Relaxed surfaces of GaAl2N3 (P61)

Miller indices refer to the conventional cell with roughly a = 5.4 Å, c = 15.2 Å. A slab's termination, or an adsorbate's site, needn't be the most stable one. Unless it was free, the lattice is the bulk crystal's, which may come from another functional.

A (11-20) slab (48 Al, 24 Ga and 72 N atoms), relaxed in r2SCAN:
144
Lattice="9.3907 0 0 0 15.168 0 0 0 23.0306" pbc="T T F"
N 3.162 4.38 7.019
N 9.355 4.388 7.043
N 6.216 9.422 7.038
N 0.033 9.522 6.998
N 6.297 14.515 7.028
N 3.096 14.563 7.014
N 6.266 4.489 7.07
N 3.134 9.481 7.099
N 0.001 14.515 7.09
Ga -0.001 7.732 7.242
Al 0.003 2.641 7.268
Al 3.121 2.637 7.253
Ga 6.272 2.692 7.257
Al 3.142 7.731 7.268
Al 6.247 7.674 7.268
Ga 3.127 12.77 7.258
Al 6.262 12.771 7.255
Al 9.39 12.765 7.268
N 1.564 1.87 7.849
Ga 1.57 5.016 7.785
Al 4.676 5.018 7.814
Al 7.841 5.032 7.832
N 4.68 6.914 7.846
Al 1.575 10.079 7.83
Al 4.698 10.082 7.816
Ga 7.805 10.071 7.792
N 7.82 12.014 7.839
Al 1.549 15.136 7.821
Ga 4.711 15.134 7.806
Al 7.83 15.131 7.81
N 4.672 1.911 7.911
N 7.855 1.865 7.907
N 7.803 6.936 7.923
N 1.6 6.964 7.9
N 1.529 11.979 7.921
N 4.734 11.99 7.912
Al 4.693 2.535 9.75
Al 7.821 2.522 9.743
N 4.656 4.431 9.689
N 7.859 4.411 9.687
Al 1.555 7.571 9.748
N 1.522 9.464 9.691
N 4.729 9.533 9.689
Al 1.564 12.653 9.746
N 1.601 14.545 9.688
N 7.788 14.585 9.69
Ga 1.576 2.544 9.767
N 1.571 4.474 9.754
Ga 4.692 7.599 9.755
Al 7.837 7.598 9.757
N 7.83 9.487 9.757
Al 4.702 12.634 9.757
Ga 7.818 12.647 9.761
N 4.701 14.52 9.757
N 3.173 1.878 10.627
N 6.256 1.901 10.569
N 9.356 1.938 10.637
Al 3.133 5.049 10.596
Ga 6.264 5.039 10.58
Al 9.384 5.032 10.587
N 9.386 6.934 10.57
N 3.094 6.958 10.636
N 6.297 6.992 10.628
Al 0.002 10.102 10.583
Ga 3.117 10.097 10.585
Al 6.267 10.088 10.6
N 0.038 12.013 10.628
N 3.124 12.048 10.572
N 6.227 11.991 10.64
Al 3.141 15.141 10.584
Ga 0.003 15.153 10.596
Al 6.25 15.161 10.587
Al 3.124 2.504 12.43
Ga 6.274 2.513 12.446
Al 9.389 2.518 12.447
N 3.164 4.407 12.39
N 9.353 4.429 12.402
Al 3.141 7.577 12.443
Al 6.25 7.557 12.446
Ga 9.387 7.569 12.435
N 0.034 9.522 12.394
N 6.218 9.462 12.403
Al 0.006 12.616 12.443
Al 6.258 12.633 12.435
N 6.296 14.542 12.394
N 3.093 14.576 12.402
N 6.266 4.465 12.459
N 3.134 9.485 12.461
Ga 3.126 12.623 12.451
N 0.005 14.518 12.46
Al 1.554 0.014 13.274
Ga 4.699 0.015 13.275
N 1.561 1.903 13.273
N 4.662 1.949 13.342
N 7.869 1.88 13.34
Ga 1.572 5.063 13.27
Al 4.689 5.05 13.274
Al 7.827 5.069 13.285
N 4.69 6.936 13.273
N 1.603 7.001 13.341
N 7.79 6.961 13.343
Al 1.57 10.106 13.288
Al 4.697 10.119 13.281
Ga 7.815 10.128 13.264
N 1.532 11.995 13.344
N 4.735 12.015 13.342
N 7.82 12.058 13.277
Al 7.836 15.155 13.282
N 4.657 4.406 15.119
N 7.861 4.395 15.109
N 1.536 9.449 15.124
N 4.719 9.495 15.119
N 1.588 14.52 15.107
N 7.79 14.548 15.131
Ga 1.585 2.487 15.238
Al 4.693 2.498 15.215
Al 7.816 2.495 15.201
N 1.571 4.43 15.192
Al 1.561 7.547 15.22
Ga 4.68 7.55 15.225
Al 7.841 7.552 15.209
N 7.827 9.454 15.181
Al 1.55 12.616 15.199
Al 4.715 12.602 15.216
Ga 7.821 12.6 15.246
N 4.711 14.498 15.185
Ga 0.001 0.148 15.788
Al 3.144 0.09 15.763
Al 6.248 0.147 15.763
Al 0.001 5.181 15.763
Al 3.129 5.187 15.775
Ga 6.264 5.186 15.773
Al 6.27 10.221 15.778
Al 9.388 10.225 15.763
Ga 3.118 10.276 15.774
N 6.257 1.897 15.932
N 9.389 6.931 15.94
N 3.175 1.838 15.993
N 9.357 1.938 16.033
N 3.093 6.931 16.003
N 6.295 6.979 16.016
N 0.036 11.972 15.988
N 6.229 11.964 16.012
N 3.125 12.073 15.961

A (10-10) slab (36 Al, 18 Ga and 54 N atoms), relaxed in r2SCAN:
108
Lattice="5.4217 0 0 0 15.168 0 0 0 26.537" pbc="T T F"
N 3.597 4.378 7.005
N 1.783 6.905 7.041
N 3.656 9.497 6.984
N 1.805 12.031 6.955
N 1.83 1.866 7.06
N 3.594 14.51 7.066
Al 1.979 0.101 7.216
Al 3.448 2.615 7.222
Al 1.988 5.139 7.217
Ga 3.448 7.686 7.18
Ga 1.961 10.22 7.172
Al 3.442 12.743 7.204
N 4.539 1.895 8.537
Al 0.895 2.507 8.521
Ga 4.544 5.045 8.523
Al 0.9 7.573 8.528
Al 4.527 10.087 8.521
Ga 0.875 12.631 8.52
N 0.878 14.573 8.532
Al 4.524 15.163 8.524
N 0.947 4.404 8.566
N 4.546 6.989 8.595
N 0.886 9.481 8.59
N 4.467 11.988 8.557
N 1.756 1.948 10.142
Al 1.805 5.043 10.149
N 1.815 6.946 10.096
Al 3.604 7.566 10.147
N 3.598 9.471 10.088
Al 1.819 10.112 10.138
Al 3.609 12.642 10.138
N 3.667 14.548 10.132
Ga 3.615 2.529 10.166
N 3.604 4.478 10.179
N 1.823 12.019 10.161
Ga 1.812 15.166 10.163
N 4.544 1.884 11.745
Al 0.895 2.531 11.708
N 0.878 4.435 11.676
Al 4.516 5.059 11.712
N 4.475 6.964 11.709
Ga 0.906 7.579 11.691
N 0.946 9.528 11.694
Ga 4.511 10.105 11.686
N 4.534 12.054 11.66
Al 0.909 12.622 11.701
N 0.888 14.523 11.745
Al 4.529 15.152 11.699
N 1.823 1.908 13.234
N 3.592 14.585 13.233
Al 1.804 0.003 13.264
Al 3.616 2.514 13.266
N 3.659 4.413 13.268
Ga 1.818 5.053 13.271
N 1.83 7.001 13.304
Al 3.618 7.587 13.273
N 3.598 9.492 13.303
Al 1.806 10.098 13.271
N 1.762 11.997 13.269
Ga 3.604 12.637 13.266
N 4.476 1.944 14.843
Al 4.513 5.038 14.836
N 4.534 6.939 14.792
Al 0.893 7.568 14.838
N 0.878 9.468 14.792
Al 4.527 10.115 14.829
Al 0.905 12.643 14.825
N 0.947 14.548 14.828
Ga 4.516 15.163 14.846
Ga 0.911 2.521 14.851
N 0.887 4.47 14.877
N 4.544 12.019 14.861
N 1.823 1.887 16.449
Al 3.603 2.528 16.399
N 3.599 4.435 16.376
Al 1.812 5.058 16.399
N 1.755 6.964 16.405
Ga 3.61 7.582 16.374
N 3.666 9.532 16.395
Ga 1.807 10.113 16.371
N 1.817 12.062 16.358
Al 3.617 12.627 16.388
N 3.606 14.53 16.441
Al 1.818 15.15 16.39
N 4.536 1.897 17.947
N 0.875 14.573 17.942
Al 0.895 2.503 18.016
N 0.954 4.404 17.98
Ga 4.547 5.047 18.017
N 4.544 6.989 18.005
Al 0.898 7.579 18.013
N 0.883 9.479 18
Al 4.527 10.091 18.016
N 4.475 11.988 17.971
Ga 0.878 12.629 18.014
Al 4.522 15.157 18.009
Al 1.98 5.159 19.333
Al 3.442 7.685 19.321
Al 1.973 10.199 19.315
Al 3.433 12.723 19.32
Ga 1.974 0.102 19.357
Ga 3.461 2.636 19.365
N 1.828 6.926 19.471
N 3.592 9.45 19.477
N 1.824 11.962 19.532
N 3.638 14.489 19.496
N 1.766 1.913 19.553
N 3.617 4.447 19.582

A (11-21) slab (48 Al, 24 Ga and 72 N atoms), relaxed in r2SCAN with the first 60 atoms held:
144
Lattice="9.3907 0 0 4.6953 15.4083 0 0 0 25.0428" pbc="T T F"
N 3.134 8.705 10.523
N 6.22 8.693 10.461
N 9.424 8.754 10.463
Ga 1.571 4.186 10.583
Al 4.687 4.174 10.584
Al 7.828 4.189 10.598
N 4.689 6.051 10.879
N 10.994 6.099 10.949
N 7.79 6.061 10.95
Al 6.258 11.816 11.028
Al 9.399 11.797 11.036
Ga 12.515 11.808 11.041
N 6.296 13.694 11.346
N 9.397 13.66 11.409
N 12.483 13.73 11.361
Al 10.957 9.148 11.486
Al 4.7 9.168 11.474
Ga 7.816 9.162 11.477
N 4.734 11.039 11.833
N 10.921 11.015 11.838
N 7.821 11.087 11.781
Ga 1.575 1.378 11.926
Al 4.69 1.383 11.931
Al 7.824 1.368 11.913
N 7.86 3.241 12.229
N 4.656 3.262 12.242
N 1.57 3.289 12.307
Ga 4.698 14.137 12.378
Al 7.833 14.128 12.361
Al 10.948 14.145 12.368
N 3.171 0.586 12.717
N 6.256 0.619 12.663
N 9.357 0.644 12.736
Al 10.949 6.343 12.817
Ga 4.692 6.357 12.804
Al 7.833 6.361 12.816
N 10.915 8.216 13.129
N 4.729 8.277 13.132
N 7.83 8.228 13.192
Al 3.133 3.712 13.266
Ga 6.267 3.709 13.251
Al 9.382 3.697 13.253
N 9.384 5.574 13.547
N 3.095 5.584 13.619
N 6.298 5.622 13.617
Al 4.704 11.32 13.704
Ga 7.819 11.331 13.71
Al 10.953 11.339 13.697
N 10.991 13.217 14.015
N 7.788 13.253 14.029
Ga 3.121 8.685 14.146
Al 9.396 8.692 14.143
N 4.702 13.183 14.078
Al 6.262 8.672 14.155
N 12.516 10.61 14.45
N 6.226 10.538 14.507
N 9.43 10.562 14.502
Al 3.129 0.891 14.581
Ga 6.27 0.901 14.594
Al 9.386 0.906 14.599
N 1.652 4.996 6.96
Al 10.969 6.972 7.594
Al 7.792 7.393 7.784
Ga 4.749 7.456 7.752
N 10.901 8.818 7.817
N 4.736 9.259 7.8
Ga 5.775 4.489 7.892
Al 3.191 4.735 7.868
N 7.813 9.145 7.9
Al 9.617 4.703 7.958
N 6.292 6.453 8.21
N 9.247 6.464 8.283
N 3.252 6.541 8.369
Ga 3.053 9.52 8.638
Al 4.677 12.337 8.618
Ga 7.85 12.358 8.616
Al 10.961 12.363 8.623
Al 9.431 9.523 8.666
Al 6.272 9.633 8.736
N 10.996 14.115 8.746
N 7.803 14.171 8.728
N 4.69 14.099 8.792
Ga 6.342 1.929 9.04
N 12.501 11.475 9.039
N 9.446 11.438 9.1
N 6.233 11.491 9.136
Al 9.356 1.847 9.44
Al 3.161 1.868 9.481
N 3.144 3.691 9.513
N 9.363 3.687 9.515
Al 6.247 14.572 9.608
Ga 9.418 14.628 9.608
Al 12.524 14.605 9.616
N 6.26 3.795 9.697
N 1.566 1.087 9.928
N 4.71 1.134 10.02
N 7.86 1.06 10.045
Al 6.252 6.799 10.165
Al 3.156 6.878 10.2
Ga 9.374 6.87 10.197
N 6.263 2.795 14.857
N 3.182 2.734 14.96
N 9.33 2.748 14.973
Al 6.25 13.659 14.989
Ga 9.4 13.686 15.003
Al 12.526 13.66 15.002
N 1.563 0.143 15.318
N 7.862 0.104 15.408
N 4.666 0.168 15.427
Al 3.17 5.816 15.558
Al 6.254 5.803 15.552
Ga 9.344 5.812 15.567
Ga 1.567 3.436 15.71
N 6.232 7.708 15.819
N 9.416 7.765 15.832
Al 4.789 3.324 15.906
Al 7.722 3.322 15.919
N 3.13 7.707 15.894
N 4.701 5.091 16.17
N 7.78 5.082 16.23
N 1.596 5.153 16.248
Al 6.246 10.807 16.442
Al 9.393 10.769 16.429
Ga 12.539 10.755 16.452
Al 4.703 8.333 16.608
Ga 7.807 8.388 16.618
Al 10.962 8.352 16.618
N 9.38 12.639 16.734
N 6.281 12.742 16.719
N 12.515 12.696 16.693
N 4.741 10.027 17.115
N 10.926 10.049 17.126
N 7.814 10.138 17.103
Ga 1.588 0.171 17.271
N 5.601 2.093 17.277
N 6.898 2.089 17.27
Al 4.819 0.293 17.388
Al 7.691 0.302 17.371
Al 10.947 13.185 17.487
Al 7.864 13.316 17.474
Ga 4.664 13.384 17.503
N 10.957 14.828 18.046
N 7.894 15.045 17.965
N 4.643 15.166 18.003
